Relaxed surfaces of N2Ca3 (C2/m)

Miller indices refer to the conventional cell with roughly a = 14.8 Å, b = 3.8 Å, c = 9.3 Å, beta = 100.3°. A slab's termination, or an adsorbate's site, needn't be the most stable one. Unless it was free, the lattice is the bulk crystal's, which may come from another functional.

A (20-1) slab (18 Ca and 12 N atoms), relaxed in r2SCAN:
30
Lattice="3.7774 0 0 1.8887 10.7992 0 0 0 26.3572" pbc="T T F"
Ca 3.777 1.202 7.565
Ca 3.777 8.467 7.597
N 1.889 9.686 8.349
Ca 1.889 4.946 8.5
N 1.889 2.226 8.564
N 3.777 6.354 8.835
Ca 1.889 0.058 9.972
Ca 1.889 7.915 9.982
Ca 3.777 2.944 10.172
Ca 3.777 5.837 11.233
N 1.889 4.402 11.354
N 3.777 1.044 11.541
N 3.777 8.476 11.518
Ca 1.889 9.722 12.448
Ca 1.889 2.093 12.534
Ca 1.889 4.752 13.823
Ca 3.777 7.923 13.91
N 3.777 5.801 14.817
N 1.889 9.168 14.839
N 1.889 2.443 15.003
Ca 3.777 1.008 15.125
Ca 3.777 3.901 16.185
Ca 1.889 6.787 16.385
Ca 3.777 9.729 16.375
N 3.777 0.491 17.523
N 1.889 4.619 17.794
Ca 1.889 1.899 17.857
N 3.777 7.958 18.008
Ca 3.777 5.643 18.793
Ca 1.889 9.177 18.76

A (100) slab (36 Ca and 24 N atoms), relaxed in r2SCAN:
60
Lattice="7.5547 0 0 0 9.2999 0 0 0 29.6406" pbc="T T F"
Ca 5.666 1.27 7.759
Ca 1.889 3.711 7.933
Ca 5.666 4.267 7.921
N 3.968 2.761 8.35
N 7.364 2.761 8.35
Ca 3.783 7.199 9.368
Ca 7.549 7.199 9.368
N 5.666 9.034 9.609
N 1.889 5.359 9.712
N 5.666 5.613 9.801
Ca 0.187 1.033 9.91
Ca 3.591 1.033 9.91
N 1.889 8.618 10.313
Ca 3.824 4.151 10.491
Ca 7.509 4.151 10.491
Ca 1.889 6.552 11.818
Ca 5.666 6.55 11.99
Ca 5.666 0.597 12.124
N 3.79 2.079 12.124
N 7.542 2.079 12.124
Ca 1.889 0.567 12.37
Ca 1.889 3.592 12.91
N 3.783 5.493 12.854
N 7.549 5.493 12.854
Ca 5.666 3.559 13.003
N 5.666 8.826 14.256
Ca 0.026 7.42 14.427
Ca 3.751 7.42 14.427
N 1.889 8.845 14.435
Ca 3.806 1.351 14.82
Ca 7.526 1.351 14.82
N 1.889 3.157 15.206
Ca 0.026 4.582 15.213
Ca 3.751 4.582 15.213
N 5.666 3.176 15.384
Ca 5.666 8.443 16.638
Ca 1.889 8.41 16.731
N 3.783 6.509 16.786
N 7.549 6.509 16.786
Ca 1.889 2.135 17.27
N 3.79 0.623 17.517
N 7.542 0.623 17.517
Ca 5.666 2.105 17.516
Ca 5.666 5.452 17.651
Ca 1.889 5.45 17.822
Ca 3.824 7.851 19.15
Ca 7.509 7.851 19.15
N 1.889 3.385 19.327
Ca 0.187 1.669 19.73
Ca 3.591 1.669 19.73
N 5.666 6.389 19.839
N 1.889 6.643 19.929
N 5.666 2.968 20.031
Ca 3.783 4.803 20.272
Ca 7.549 4.803 20.272
N 3.968 9.241 21.29
N 7.364 9.241 21.29
Ca 5.666 7.735 21.72
Ca 1.889 8.291 21.708
Ca 5.666 1.432 21.881
